Relaxed structures from a DFT study of a free-standing (001) film of 6 cation layers cut from θ (C2/m) Al2O3; indexed on a 11.8 × 2.9 × 5.6 Å cell, 2×1 cell, with 2 HF taken up on each face per 34 Å² cell

They can include metastable forms, forms that only their symmetry keeps from distorting, and reference structures, such as a clean host or a free molecule. Many lattices were held, and may come from another functional. Learned potentials proposed many of the starting structures, and made any amorphous part.

A film (24 Al, 4 F, 4 H and 36 O atoms), relaxed in r2SCAN+rVV10:
68
Lattice="5.8074 0 0 1.4518 5.8857 0 0 0 31.1" pbc="T T F"
F 1.444 1.638 7.008
F 4.348 1.637 7.008
H 2.894 3.138 7.248
H 5.798 3.138 7.248
O 2.894 3.72 8.017
O 5.798 3.72 8.017
Al 1.442 0.88 8.497
Al 4.346 0.88 8.497
O 1.442 5.827 8.728
O 4.346 5.827 8.728
Al 1.442 4.006 9.109
Al 4.346 4.006 9.109
O 1.443 2.165 9.765
O 4.346 2.165 9.765
O 2.895 4.174 10.454
O 5.798 4.174 10.454
Al 2.895 2.335 11.097
Al 5.799 2.335 11.097
O 2.895 0.497 11.425
O 5.799 0.497 11.425
Al 2.895 5.447 11.719
Al 5.799 5.447 11.719
O 1.443 2.668 12.236
O 4.347 2.668 12.236
O 2.896 5.043 13.423
O 5.8 5.043 13.423
Al 1.443 2.257 13.938
Al 4.347 2.257 13.938
O 2.895 1.316 14.225
O 5.799 1.316 14.225
Al 1.444 5.367 14.556
Al 4.348 5.367 14.556
O 1.445 3.54 15.19
O 4.349 3.54 15.19
O 2.898 5.527 15.91
O 5.801 5.527 15.91
Al 2.899 3.7 16.544
Al 5.803 3.7 16.544
O 2.899 1.865 16.874
O 5.803 1.865 16.874
Al 1.447 0.924 17.161
Al 4.351 0.924 17.161
O 1.448 4.024 17.678
O 4.352 4.024 17.678
O 1.451 0.514 18.864
O 4.355 0.514 18.864
Al 1.451 3.621 19.382
Al 4.355 3.621 19.382
O 2.903 2.685 19.676
O 5.807 2.685 19.676
Al 2.904 0.847 20.003
Al 5.808 0.847 20.003
O 1.453 4.894 20.646
O 4.357 4.894 20.646
O 1.454 1.017 21.335
O 4.358 1.017 21.335
Al 2.907 5.062 21.991
Al 5.811 5.062 21.991
O 2.908 3.24 22.372
O 5.811 3.24 22.372
Al 1.456 2.301 22.603
Al 4.36 2.301 22.603
O 1.455 5.348 23.083
O 4.359 5.348 23.083
H 2.907 0.044 23.852
H 5.81 0.044 23.852
F 1.458 1.545 24.092
F 4.361 1.545 24.092
